Relaxed surfaces of HgSn2As2 (R-3m)

Miller indices refer to the conventional cell with roughly a = 4.1 Å, c = 27.7 Å. A slab's termination, or an adsorbate's site, needn't be the most stable one. Unless it was free, the lattice is the bulk crystal's, which may come from another functional.

A (0001) slab (2 As, 1 Hg and 2 Sn atoms), relaxed in RPBE with the first atom held:
5
Lattice="4.0216 0 0 -2.0108 3.4828 0 0 0 21.3045" pbc="T T F"
Hg 0 2.322 10.652
As 0 0 7.025
Sn 2.011 1.161 8.34
Sn 0 0 12.965
As 2.011 1.161 14.279

A (0001) slab with N added as an adsorbate (6 As, 3 Hg, 1 N and 6 Sn atoms), relaxed in RPBE with the first 9 atoms held:
16
Lattice="0 6.9656 0 -6.0323 3.4828 0 0 0 21.3045" pbc="T T F"
As 0 0 5.775
As -2.011 3.483 5.775
As -4.022 6.966 5.775
Sn -2.011 1.161 7.09
Sn -4.022 4.644 7.09
Sn 0 4.644 7.09
Hg -4.022 2.322 9.402
Hg 0 2.322 9.402
Hg -2.011 5.805 9.402
Sn -5.961 3.442 11.61
Sn -1.844 3.081 12.367
Sn -3.59 7.022 12.367
N -1.544 0.891 13.12
As -4.15 4.469 13.505
As -5.946 8.325 13.505
As -0.441 0.255 14.537

A (0001) slab with N added as an adsorbate (6 As, 3 Hg, 1 N and 6 Sn atoms), relaxed in RPBE with the first 9 atoms held:
16
Lattice="0 6.9656 0 -6.0323 3.4828 0 0 0 21.3045" pbc="T T F"
As 0 0 5.775
As -2.011 3.483 5.775
As -4.022 6.966 5.775
Sn -2.011 1.161 7.09
Sn -4.022 4.644 7.09
Sn 0 4.644 7.09
Hg -4.022 2.322 9.402
Hg 0 2.322 9.402
Hg -2.011 5.805 9.402
Sn -2.271 3.362 11.79
Sn -4.047 7.252 11.79
Sn -0.12 0.069 11.927
As -2.081 1.201 13.363
As -4.074 4.335 13.686
As -5.792 8.326 13.686
N -5.214 3.01 14.228

A (0001) slab (6 As, 3 Hg and 6 Sn atoms), relaxed in RPBE with the first 9 atoms held:
15
Lattice="0 6.9656 0 -6.0323 3.4828 0 0 0 21.3045" pbc="T T F"
As 0 0 5.775
As -2.011 3.483 5.775
As -4.022 6.966 5.775
Sn -2.011 1.161 7.09
Sn -4.022 4.644 7.09
Sn 0 4.644 7.09
Hg -4.022 2.322 9.402
Hg 0 2.322 9.402
Hg -2.011 5.805 9.402
Sn -0.001 0.001 11.727
Sn -2.011 3.483 11.739
Sn -4.022 6.966 11.739
As -2.009 1.16 13.045
As -4.025 4.642 13.044
As 0 4.647 13.044

A (0001) slab with C added as an adsorbate (6 As, 1 C, 3 Hg and 6 Sn atoms), relaxed in RPBE with the first 9 atoms held:
16
Lattice="0 6.9656 0 -6.0323 3.4828 0 0 0 21.3045" pbc="T T F"
As 0 0 5.775
As -2.011 3.483 5.775
As -4.022 6.966 5.775
Sn -2.011 1.161 7.09
Sn -4.022 4.644 7.09
Sn 0 4.644 7.09
Hg -4.022 2.322 9.402
Hg 0 2.322 9.402
Hg -2.011 5.805 9.402
Sn -2.093 3.521 11.791
Sn -4.03 6.875 11.791
Sn -5.702 3.673 12.191
C -3.732 4.811 12.756
As -0.067 4.661 13.405
As -2.03 8.06 13.405
As -2.522 5.509 14.106

A (0001) slab with C added as an adsorbate (6 As, 1 C, 3 Hg and 6 Sn atoms), relaxed in RPBE with the first 9 atoms held:
16
Lattice="0 6.9656 0 -6.0323 3.4828 0 0 0 21.3045" pbc="T T F"
As 0 0 5.775
As -2.011 3.483 5.775
As -4.022 6.966 5.775
Sn -2.011 1.161 7.09
Sn -4.022 4.644 7.09
Sn 0 4.644 7.09
Hg -4.022 2.322 9.402
Hg 0 2.322 9.402
Hg -2.011 5.805 9.402
Sn -2.011 3.527 11.904
Sn -3.984 6.944 11.904
Sn -0.038 6.944 11.904
As -3.709 4.824 13.665
As -0.312 4.824 13.665
As -2.011 7.766 13.665
C -2.011 5.805 13.762

A (0001) slab with C added as an adsorbate (6 As, 1 C, 3 Hg and 6 Sn atoms), relaxed in RPBE with the first 9 atoms held:
16
Lattice="0 6.9656 0 -6.0323 3.4828 0 0 0 21.3045" pbc="T T F"
As 0 0 5.775
As -2.011 3.483 5.775
As -4.022 6.966 5.775
Sn -2.011 1.161 7.09
Sn -4.022 4.644 7.09
Sn 0 4.644 7.09
Hg -4.022 2.322 9.402
Hg 0 2.322 9.402
Hg -2.011 5.805 9.402
Sn 0 0 11.399
Sn -2.011 3.483 12.424
Sn -4.022 6.966 12.424
C 0 0 13.646
As -1.725 0.996 13.903
As -4.307 4.479 13.903
As 0 4.974 13.903

A (10-14) slab with As2Hg5 beyond the crystal's formula (16 As, 12 Hg and 14 Sn atoms), relaxed in r2SCAN+rVV10:
42
Lattice="8.0431 0 0 0 10.1776 0 0 0 32.8747" pbc="T T F"
Hg 0.32 9.687 7.726
Sn 2.507 7.904 8.999
Hg 2.765 0.687 9.296
Hg 5.85 9.803 9.361
As 0.595 8.124 10.883
As 3.955 8.144 11.346
Sn 0.144 0.658 11.587
Sn 4.219 0.814 11.93
As 6.024 7.574 12.751
As 2.021 7.844 12.865
Hg 8.02 3.393 13.101
As 2.079 0.135 13.422
Hg 4.063 3.503 13.367
As 6.273 10.013 13.393
Sn 7.924 6.132 14.529
Sn 4.379 6.296 14.511
Sn 6.126 1.831 15.346
Sn 2.033 1.926 15.484
As 3.978 8.611 15.945
As 7.963 8.516 15.976
Hg 2.011 4.767 16.437
Hg 6.032 4.767 16.437
As 0.044 0.923 16.93
As 4.102 1.019 16.899
Sn 1.988 7.609 17.39
Sn 5.939 7.703 17.529
Sn 4.14 3.402 18.346
Sn 7.685 3.239 18.363
Hg 8.002 6.031 19.508
As 1.943 9.399 19.453
As 5.792 9.699 19.482
Hg 4.044 6.142 19.774
As 2.001 1.691 20.01
As 6.041 1.961 20.123
Sn 7.845 8.721 20.945
Sn 3.877 8.877 21.288
As 0.066 1.39 21.529
As 3.427 1.41 21.991
Hg 6.215 9.91 23.513
Hg 1.257 8.848 23.578
Sn 1.515 1.63 23.876
Hg 3.701 10.025 25.149

A (0001) slab with H added as an adsorbate (6 As, 1 H, 3 Hg and 6 Sn atoms), relaxed in RPBE with the first 9 atoms held:
16
Lattice="0 6.9656 0 -6.0323 3.4828 0 0 0 21.3045" pbc="T T F"
As 0 0 5.775
As -2.011 3.483 5.775
As -4.022 6.966 5.775
Sn -2.011 1.161 7.09
Sn -4.022 4.644 7.09
Sn 0 4.644 7.09
Hg -4.022 2.322 9.402
Hg 0 2.322 9.402
Hg -2.011 5.805 9.402
Sn -1.86 3.407 11.809
Sn -0.134 6.888 11.804
Sn -4.012 7.134 11.809
As -4.015 4.647 12.871
As -2.001 1.166 13.263
As -6.023 8.132 13.263
H -4.02 4.645 14.408

A (0001) slab with H added as an adsorbate (6 As, 1 H, 3 Hg and 6 Sn atoms), relaxed in RPBE with the first 9 atoms held:
16
Lattice="0 6.9656 0 -6.0323 3.4828 0 0 0 21.3045" pbc="T T F"
As 0 0 5.775
As -2.011 3.483 5.775
As -4.022 6.966 5.775
Sn -2.011 1.161 7.09
Sn -4.022 4.644 7.09
Sn 0 4.644 7.09
Hg -4.022 2.322 9.402
Hg 0 2.322 9.402
Hg -2.011 5.805 9.402
H -4.022 6.966 10.685
Sn 0 0 11.856
Sn -2.011 3.483 11.856
Sn -4.022 6.966 12.467
As -1.866 1.245 13.336
As -4.022 4.476 13.336
As -0.145 4.727 13.336

A (0001) slab with O added as an adsorbate (6 As, 3 Hg, 1 O and 6 Sn atoms), relaxed in RPBE with the first 9 atoms held:
16
Lattice="0 6.9656 0 -6.0323 3.4828 0 0 0 21.3045" pbc="T T F"
As 0 0 5.775
As -2.011 3.483 5.775
As -4.022 6.966 5.775
Sn -2.011 1.161 7.09
Sn -4.022 4.644 7.09
Sn 0 4.644 7.09
Hg -4.022 2.322 9.402
Hg 0 2.322 9.402
Hg -2.011 5.805 9.402
Sn -0.108 6.903 11.75
Sn -1.881 3.422 11.752
Sn -4.009 7.108 11.752
As -4.011 4.65 13.029
As -1.999 1.168 13.184
As -6.02 8.133 13.184
O -4.003 4.654 14.696

A (0001) slab with O added as an adsorbate (6 As, 3 Hg, 1 O and 6 Sn atoms), relaxed in RPBE with the first 9 atoms held:
16
Lattice="0 6.9656 0 -6.0323 3.4828 0 0 0 21.3045" pbc="T T F"
As 0 0 5.775
As -2.011 3.483 5.775
As -4.022 6.966 5.775
Sn -2.011 1.161 7.09
Sn -4.022 4.644 7.09
Sn 0 4.644 7.09
Hg -4.022 2.322 9.402
Hg 0 2.322 9.402
Hg -2.011 5.805 9.402
Sn -4.022 6.796 11.481
Sn -1.996 3.289 12.131
Sn -0.015 6.771 12.131
As -4.022 4.655 13.169
As -5.591 7.932 13.423
As -2.452 7.932 13.423
O -4.022 8.07 14.455

A (0001) slab with CO added as an adsorbate (6 As, 1 C, 3 Hg, 1 O and 6 Sn atoms), relaxed in RPBE with the first 9 atoms held:
17
Lattice="0 6.9656 0 -6.0323 3.4828 0 0 0 21.3045" pbc="T T F"
As 0 0 5.775
As -2.011 3.483 5.775
As -4.022 6.966 5.775
Sn -2.011 1.161 7.09
Sn -4.022 4.644 7.09
Sn 0 4.644 7.09
Hg -4.022 2.322 9.402
Hg 0 2.322 9.402
Hg -2.011 5.805 9.402
Sn -6.031 3.483 11.737
Sn -2.009 3.483 11.734
Sn -4.02 6.966 11.735
As -2.01 1.162 13.045
As -4.02 4.644 13.044
As -6.031 8.126 13.044
C -5.626 4.187 17.274
O -5.302 5.131 17.826

A (0 1 -1 23) slab (20 As, 10 Hg and 20 Sn atoms), relaxed in r2SCAN+rVV10 with the first 18 atoms held:
50
Lattice="4.0216 0 0 2.0108 28.1954 0 0 0 25.6151" pbc="T T F"
As 2.011 3.624 10.884
Hg 2.011 13.514 11.13
As 2.011 23.404 11.375
Sn 2.011 18.582 11.615
Sn 4.022 5.147 11.763
As 4.022 0.325 12.003
Hg 4.022 10.216 12.248
As 4.022 20.106 12.494
Sn 4.022 15.284 12.733
Sn 2.011 1.849 12.882
As 4.022 25.222 13.122
Hg 2.011 6.917 13.367
As 2.011 16.808 13.612
Sn 2.011 11.985 13.852
Sn 2.011 26.746 14
As 2.011 21.924 14.24
Hg 4.022 3.619 14.486
As 4.022 13.509 14.731
Sn 1.995 4.514 6.724
As 4.023 13.724 7.416
Sn 4.022 0.849 7.799
Hg 1.996 22.957 7.762
As 4.006 5.199 8.304
As 2.012 10.3 8.405
As 2.012 2.436 8.616
Sn 2.012 14.98 8.642
Hg 2.01 19.74 8.553
Sn 4.022 11.812 9.313
Hg 4.022 17.195 9.621
As 4.022 7.036 9.839
As 2.01 27.299 9.921
Sn 4.021 21.865 10.407
Sn 4.02 25.441 10.362
Sn 2.012 8.707 10.523
Sn 4.022 8.426 15.092
Sn 4.021 23.464 15.208
Sn 4.018 19.89 15.253
As 2.008 18.032 15.694
As 2.011 10.096 15.776
Hg 4.021 28.13 15.996
Sn 2.009 5.319 16.302
Sn 4.02 2.151 16.973
As 4.022 14.699 16.997
Hg 2.012 25.586 17.066
As 4.02 6.832 17.21
As 2.003 11.935 17.309
Sn 2.011 16.286 17.815
Hg 1.992 22.368 17.855
As 2.009 3.407 18.199
Sn 4.014 12.621 18.888

A (10-11) slab (10 As, 5 Hg and 10 Sn atoms), relaxed in r2SCAN+rVV10 with the first 11 atoms held:
25
Lattice="4.0216 0 0 -2.0108 9.1306 0 0 0 30.8345" pbc="T T F"
Sn 2.011 7.651 12.011
Sn 2.011 2.809 12.632
As 0 6.487 13.331
Hg 0 0.886 14.049
As 2.011 4.415 14.767
Sn 0 8.093 15.466
Sn 0 3.251 16.087
As 2.011 6.93 16.785
Hg 2.011 1.328 17.504
As 0 4.858 18.222
Sn 2.011 8.536 18.92
Hg 0.001 1.201 7.515
As 2.009 4.836 7.86
Sn -0.001 8.276 8.391
Sn -0.002 3.583 9.068
As 2.01 6.767 9.351
Hg 2.012 0.672 10.757
As 0 4.291 11.634
Sn 2.01 3.582 19.523
As 0 7.002 19.796
Hg -0.009 1.271 21.166
As 2.011 4.36 22.168
Sn 0.002 7.735 22.347
Sn 0 3.022 23.398
As 2.012 6.405 23.522

A (10-11) slab (14 As, 7 Hg and 14 Sn atoms), relaxed in r2SCAN+rVV10 with the first 11 atoms held:
35
Lattice="4.0216 0 0 -2.0108 9.1306 0 0 0 37.7435" pbc="T T F"
Sn 0 8.093 15.466
Sn 0 3.251 16.087
As 2.011 6.93 16.785
Hg 2.011 1.328 17.504
As 0 4.858 18.222
Sn 2.011 8.536 18.92
Sn 2.011 3.694 19.541
As 0 7.373 20.24
Hg 0 1.771 20.958
As 2.011 5.3 21.676
Sn 0 8.979 22.375
Hg -0.008 1.566 7.187
As 2.007 5.185 7.776
Sn -0.006 8.661 8.268
Sn -0.004 3.872 8.945
As 2.004 7.149 9.232
Hg 2.006 1.166 10.575
As -0.004 4.675 11.552
Sn 2.005 8.144 11.87
Sn 2.008 3.231 12.531
As -0.006 6.785 13.026
Hg -0.003 0.985 14.144
As 2.011 4.51 14.874
Sn -0.001 4.112 23.012
As 2.011 7.685 23.527
Hg 2.011 2.083 24.391
As -0.003 5.33 25.544
Sn 2.007 9.016 25.846
Sn 2.008 3.976 26.734
As -0.003 7.52 26.757
Hg -0.004 1.714 28.166
As 2.011 4.831 29.326
Sn 0.002 8.281 29.337
Sn 0 3.414 30.473
As 2.012 6.956 30.527

A (0 1 -1 14) slab (14 As, 7 Hg and 14 Sn atoms), relaxed in r2SCAN+rVV10 with the first 15 atoms held:
35
Lattice="4.0216 0 0 0 18.6059 0 0 0 28.1472" pbc="T T F"
Sn 0 5.424 11.941
As 2.011 12.228 12.226
Hg 0 0.352 12.378
As 2.011 7.082 12.531
Sn 0 13.885 12.815
Sn 2.011 2.382 13.637
As 0 9.185 13.921
Hg 2.011 15.915 14.074
As 0 4.039 14.226
Sn 2.011 10.843 14.51
Sn 0 17.945 15.332
As 2.011 6.143 15.616
Hg 0 12.873 15.769
As 2.011 0.997 15.921
Sn 0 7.8 16.206
As 0 2.934 7.163
Sn 2.011 4.307 8.265
As 2.011 18.234 8.728
Hg 0 6.592 9.002
Sn 0 1.275 9.263
Sn 2.011 8.571 10.315
As 0 15.258 10.555
Hg 2.011 3.116 10.844
Sn 2.011 16.921 11.035
As 0 9.977 11.473
As 0 3.248 16.674
Sn 2.011 14.909 17.112
Hg 2.011 10.109 17.303
As 0 16.573 17.593
Sn 2.011 4.653 17.832
Sn 0 11.95 18.885
Hg 0 6.633 19.145
As 2.011 13.596 19.419
Sn 2.011 8.917 19.882
As 0 10.291 20.984

A (0 1 -1 11) slab (24 As, 12 Hg and 24 Sn atoms), relaxed in r2SCAN+rVV10:
60
Lattice="8.0431 0 0 2.0108 15.6556 0 0 0 26.3683" pbc="T T F"
Hg 10.002 15.41 7.533
As 8.038 9.138 7.643
As 4.023 9.155 7.639
Sn 1.984 1.916 8.384
Sn 6.026 1.915 8.379
Sn 2.004 10.546 8.702
Sn 6.036 10.544 8.72
As 4.007 3.616 8.898
As 8.023 3.598 8.916
Hg 8.071 12.748 9.279
Hg 3.994 12.754 9.298
As 2.021 6.128 9.493
As 6.02 6.119 9.471
Sn 4.026 7.802 9.935
Sn 8.034 7.786 9.941
Sn 6.047 14.723 10.334
Sn 1.994 14.753 10.499
As 2.028 0.757 10.83
As 6.013 0.783 10.829
As 4.019 3.421 11.391
As 8.034 3.433 11.397
Hg 2.01 9.641 11.47
Hg 6.042 9.613 11.487
Sn 2.013 5.094 11.94
Sn 6.02 5.102 11.921
Sn 4.044 11.87 12.402
Sn 8.03 11.868 12.391
As 6.039 13.58 12.769
As 2.014 13.522 12.892
Hg 4.022 7.148 13.164
Hg 8.043 7.117 13.204
As 2.008 0.744 13.477
As 6.025 0.686 13.599
Sn 4.035 2.398 13.978
Sn 8.021 2.396 13.966
Sn 2.009 9.171 14.429
Sn 6.044 9.164 14.447
Hg 2.012 4.625 14.898
Hg 6.023 4.653 14.881
As 4.03 10.833 14.971
As 8.046 10.844 14.977
As 1.993 13.509 15.538
As 6.052 13.482 15.539
Sn 4.038 15.168 15.869
Sn 8.029 15.198 16.035
Sn 4.03 6.48 16.428
Sn 8.038 6.464 16.433
As 2.001 8.138 16.875
As 6.045 8.146 16.897
Hg 3.994 1.518 17.089
Hg 8.071 1.512 17.071
As 8.058 10.649 17.47
As 4.042 10.667 17.453
Sn 6.028 3.722 17.649
Sn 2.018 3.72 17.666
Sn 2.037 12.35 17.984
Sn 6.039 12.35 17.989
As 4.027 5.128 18.725
As 8.041 5.11 18.729
Hg 4.073 14.512 18.835

A (0 1 -1 11) slab (12 As, 6 Hg and 12 Sn atoms), relaxed in r2SCAN+rVV10 with the first 12 atoms held:
30
Lattice="4.0216 0 0 2.0108 15.6556 0 0 0 27.2289" pbc="T T F"
Sn 4.022 6.447 11.623
Sn 4.022 14.952 11.576
As 2.011 8.158 12.03
Hg 4.022 1.451 12.607
As 4.022 10.4 13.184
Sn 2.011 3.606 13.638
Sn 2.011 12.111 13.591
As 4.022 5.317 14.045
Hg 4.022 14.266 14.622
As 2.011 7.559 15.199
Sn 4.022 9.27 15.605
Sn 4.022 0.765 15.653
As 4.022 3.432 7.156
Sn 2.011 4.929 8.083
Hg 4.022 7.286 8.581
As 2.011 0.314 9.12
Sn 4.022 2.02 9.428
Sn 2.011 9.392 9.663
As 4.022 10.923 10.669
Hg 2.011 4.044 10.779
As 2.011 13.2 11.173
As 2.011 2.517 16.056
Hg 2.011 11.673 16.45
As 4.022 4.794 16.56
Sn 2.011 6.325 17.566
Sn 4.022 13.697 17.801
As 2.011 15.403 18.109
Hg 4.022 8.431 18.648
Sn 2.011 10.788 19.146
As 4.022 12.285 20.073

A (01-15) slab (10 As, 5 Hg and 10 Sn atoms), relaxed in r2SCAN+rVV10 with the first 5 atoms held:
25
Lattice="4.0216 0 0 2.0108 10.757 0 0 0 26.3068" pbc="T T F"
As 4.022 5.483 13.038
Sn 4.022 9.733 13.004
Hg 4.022 1.36 13.153
Sn 2.011 3.744 13.302
As 2.011 7.994 13.269
Hg 4.022 5.493 7.168
As 4.017 1.372 7.316
Sn 2.007 3.13 7.44
Sn 2.013 7.797 7.617
As 4.024 9.586 7.689
Sn 4.023 1.073 10.018
As 4.024 10.035 10.151
Hg 2.01 3.363 10.327
As 2.009 7.441 10.269
Sn 4.02 5.704 10.357
Sn 2.012 7.773 15.949
As 4.023 6.036 16.037
Hg 4.023 10.114 15.98
As 2.008 3.442 16.156
Sn 4.02 1.647 16.289
As 2.008 3.892 18.618
Sn 4.02 5.68 18.69
Sn 4.026 10.348 18.866
As 4.026 1.349 18.991
Hg 2.01 7.984 19.139
